Relaxed structures: R-3m CdCl2(0001) on R-3 CrCl3(0001)

7 cells of CdCl2(0001) on 3 of CrCl3(0001), with [5-4-10] along [10-10]; the film is strained by +1.5% and +1.5% in the plane and −1.3% along its normal. The learned potential PET-MAD placed the film on the substrate, for up to three pairs of terminations. DFT then relaxed up to 6 Å on each side of the interface, with the rest of the substrate held and the rest of the film rigid, and the same atoms of each slab alone.

The interface (28 Cd, 128 Cl and 24 Cr atoms), relaxed in r2SCAN+rVV10:
180
Lattice="8.9273 5.1542 0 -8.9273 5.1542 0 0 0 57.6" pbc="T T F"
Cl -1.045 1.619 7.168
Cl -3.855 3.439 7.168
Cl 2.096 3.439 7.168
Cl -7.002 5.25 7.168
Cl -1.051 5.25 7.168
Cl 4.901 5.25 7.168
Cl -4.021 6.773 7.168
Cl 1.93 6.773 7.168
Cl -0.88 8.593 7.168
Cr 0 0 8.502
Cr -2.976 1.718 8.497
Cr 2.976 1.718 8.497
Cr -2.976 5.154 8.502
Cr 2.976 5.154 8.502
Cr 0 6.872 8.497
Cl 1.051 1.622 9.831
Cl -2.096 3.433 9.831
Cl 3.855 3.433 9.831
Cl -4.906 5.253 9.831
Cl 1.045 5.253 9.831
Cl 6.997 5.253 9.831
Cl -1.925 6.776 9.831
Cl 4.026 6.777 9.831
Cl 0.88 8.587 9.831
Cl -0.88 1.721 12.903
Cl -4.026 3.532 12.903
Cl 1.925 3.532 12.903
Cl -6.997 5.055 12.903
Cl -1.045 5.055 12.903
Cl 4.906 5.055 12.903
Cl -3.855 6.875 12.903
Cl 2.096 6.875 12.903
Cl -1.051 8.686 12.903
Cr 0 0 14.232
Cr -5.952 3.436 14.237
Cr 0 3.436 14.237
Cr 5.951 3.436 14.237
Cr -2.976 5.154 14.232
Cr 2.976 5.154 14.232
Cl 0.88 1.715 15.566
Cl -1.93 3.535 15.566
Cl 4.021 3.535 15.566
Cl -4.901 5.059 15.566
Cl 1.051 5.059 15.566
Cl 7.002 5.058 15.566
Cl -2.096 6.869 15.566
Cl 3.855 6.869 15.566
Cl 1.045 8.689 15.566
Cl -1.051 1.814 18.637
Cl -4.021 3.337 18.637
Cl 1.93 3.337 18.637
Cl -6.831 5.157 18.637
Cl -0.88 5.157 18.637
Cl 5.072 5.157 18.637
Cl -4.026 6.968 18.637
Cl 1.925 6.968 18.637
Cl -1.045 8.492 18.637
Cr -2.976 1.718 19.971
Cr 2.976 1.718 19.971
Cr -5.952 3.436 19.966
Cr 0 3.436 19.966
Cr 5.952 3.436 19.966
Cr 0 6.872 19.971
Cl 1.045 1.817 21.3
Cl -1.925 3.34 21.3
Cl 4.026 3.34 21.3
Cl -5.072 5.151 21.3
Cl 0.88 5.151 21.3
Cl 6.831 5.151 21.3
Cl -1.93 6.971 21.3
Cl 4.021 6.971 21.3
Cl 1.051 8.495 21.3
Cl -1.043 1.615 24.379
Cl -3.842 3.438 24.372
Cl 2.093 3.443 24.381
Cl 4.902 5.248 24.374
Cl -7 5.259 24.374
Cl -1.053 5.255 24.372
Cl -4.022 6.778 24.38
Cl 1.931 6.771 24.364
Cl -0.873 8.595 24.368
Cr -2.974 1.716 25.706
Cr 2.976 1.722 25.712
Cr -8.922 5.153 25.709
Cr -2.973 5.157 25.712
Cr 2.975 5.158 25.705
Cr 0.004 6.875 25.697
Cl -4.893 5.26 27.049
Cl 1.046 5.265 27.035
Cl 7.006 5.255 27.043
Cl -1.917 6.78 27.039
Cl 4.029 6.765 27.037
Cl 0.888 8.591 27.027
Cl 1.052 1.615 27.051
Cl -2.106 3.434 27.051
Cl 3.839 3.439 27.053
Cl -0.957 1.525 30.352
Cl 5.425 3.733 30.359
Cl 1.601 4.466 30.384
Cl -2.239 5.203 30.367
Cl -6.066 5.942 30.371
Cl 4.139 7.427 30.387
Cl 0.319 8.133 30.39
Cd 3.294 2.996 31.772
Cd -0.536 3.727 31.769
Cd -4.359 4.471 31.785
Cd -8.189 5.208 31.777
Cd 5.847 5.943 31.763
Cd 2.023 6.676 31.804
Cd -1.808 7.412 31.775
Cl 1.164 2.261 33.183
Cl -2.653 2.991 33.181
Cl 7.536 4.476 33.178
Cl 3.728 5.201 33.181
Cl -0.108 5.931 33.181
Cl -3.932 6.684 33.177
Cl 2.44 8.895 33.193
Cl 3.293 2.996 36.106
Cl -0.533 3.733 36.106
Cl -4.359 4.469 36.106
Cl -8.185 5.205 36.106
Cl 5.843 5.942 36.106
Cl 2.018 6.678 36.106
Cl -1.808 7.414 36.106
Cd 1.167 2.262 37.517
Cd -2.659 2.998 37.517
Cd 7.544 4.471 37.517
Cd 3.718 5.207 37.517
Cd -0.108 5.943 37.517
Cd -3.934 6.679 37.517
Cd 2.443 8.888 37.517
Cl -0.957 1.526 38.928
Cl 5.419 3.735 38.928
Cl 1.593 4.472 38.928
Cl -2.233 5.208 38.928
Cl -6.059 5.944 38.928
Cl 4.144 7.417 38.928
Cl 0.318 8.153 38.928
Cl 1.167 2.26 41.822
Cl -2.659 2.996 41.822
Cl 7.544 4.469 41.822
Cl 3.718 5.205 41.822
Cl -0.108 5.942 41.822
Cl -3.934 6.678 41.822
Cl 2.443 8.887 41.822
Cd -0.958 1.525 43.233
Cd 5.418 3.734 43.233
Cd 1.593 4.471 43.233
Cd -2.233 5.207 43.233
Cd -6.059 5.943 43.233
Cd 4.143 7.416 43.233
Cd 0.317 8.152 43.233
Cl 3.294 2.999 44.643
Cl -0.532 3.735 44.643
Cl -4.358 4.472 44.643
Cl -8.184 5.208 44.643
Cl 5.844 5.944 44.643
Cl 2.018 6.681 44.643
Cl -1.808 7.417 44.643
Cl -0.965 1.52 47.598
Cl 5.411 3.729 47.598
Cl 1.585 4.465 47.598
Cl -2.241 5.202 47.598
Cl -6.067 5.938 47.598
Cl 4.136 7.41 47.598
Cl 0.31 8.147 47.598
Cd 3.287 2.994 49.005
Cd -0.539 3.731 49.005
Cd -4.365 4.467 49.005
Cd -8.191 5.203 49.005
Cd 5.837 5.94 49.005
Cd 2.011 6.676 49.005
Cd -1.815 7.412 49.005
Cl 1.161 2.258 50.417
Cl -2.665 2.995 50.417
Cl 7.537 4.467 50.417
Cl 3.711 5.204 50.417
Cl -0.114 5.94 50.417
Cl -3.94 6.676 50.417
Cl 2.436 8.885 50.417

The strained slab of R-3m CdCl2(0001) alone (28 Cd and 56 Cl atoms), relaxed in r2SCAN+rVV10:
84
Lattice="8.9273 5.1542 0 -8.9273 5.1542 0 0 0 33.6" pbc="T T F"
Cl -0.96 1.524 6.76
Cl 5.417 3.732 6.76
Cl 1.59 4.469 6.76
Cl -2.235 5.205 6.76
Cl -6.061 5.941 6.76
Cl 4.141 7.414 6.76
Cl 0.315 8.15 6.76
Cd 3.292 2.998 8.174
Cd -0.534 3.734 8.174
Cd -4.36 4.471 8.174
Cd -8.186 5.207 8.174
Cd 5.842 5.943 8.174
Cd 2.017 6.679 8.174
Cd -1.81 7.416 8.174
Cl 1.166 2.262 9.581
Cl -2.66 2.998 9.581
Cl 7.543 4.471 9.581
Cl 3.717 5.207 9.581
Cl -0.109 5.944 9.581
Cl -3.935 6.68 9.581
Cl 2.441 8.889 9.581
Cl 3.294 2.996 12.53
Cl -0.532 3.733 12.53
Cl -4.358 4.469 12.53
Cl -8.184 5.205 12.53
Cl 5.845 5.942 12.53
Cl 2.019 6.678 12.53
Cl -1.807 7.414 12.53
Cd 1.169 2.261 13.94
Cd -2.657 2.998 13.94
Cd 7.545 4.47 13.94
Cd 3.719 5.207 13.94
Cd -0.107 5.943 13.94
Cd -3.933 6.679 13.94
Cd 2.444 8.888 13.94
Cl -0.956 1.526 15.351
Cl 5.42 3.735 15.351
Cl 1.594 4.472 15.351
Cl -2.232 5.208 15.351
Cl -6.058 5.944 15.351
Cl 4.145 7.417 15.351
Cl 0.319 8.153 15.351
Cl 1.169 2.26 18.245
Cl -2.657 2.996 18.245
Cl 7.545 4.469 18.245
Cl 3.719 5.205 18.245
Cl -0.107 5.942 18.245
Cl -3.933 6.678 18.245
Cl 2.444 8.887 18.245
Cd -0.957 1.525 19.656
Cd 5.42 3.734 19.656
Cd 1.594 4.47 19.656
Cd -2.232 5.207 19.656
Cd -6.058 5.943 19.656
Cd 4.144 7.416 19.656
Cd 0.318 8.152 19.656
Cl 3.295 2.999 21.067
Cl -0.531 3.735 21.067
Cl -4.357 4.472 21.067
Cl -8.183 5.208 21.067
Cl 5.845 5.944 21.067
Cl 2.02 6.68 21.067
Cl -1.807 7.417 21.067
Cl -0.964 1.52 24.021
Cl 5.412 3.729 24.021
Cl 1.587 4.465 24.021
Cl -2.239 5.201 24.021
Cl -6.065 5.938 24.021
Cl 4.137 7.41 24.021
Cl 0.311 8.147 24.021
Cd 3.288 2.994 25.428
Cd -0.538 3.731 25.428
Cd -4.364 4.467 25.428
Cd -8.19 5.203 25.428
Cd 5.838 5.94 25.428
Cd 2.012 6.676 25.428
Cd -1.814 7.412 25.428
Cl 1.162 2.258 26.84
Cl -2.664 2.995 26.84
Cl 7.539 4.467 26.84
Cl 3.713 5.204 26.84
Cl -0.113 5.94 26.84
Cl -3.939 6.676 26.84
Cl 2.437 8.885 26.84
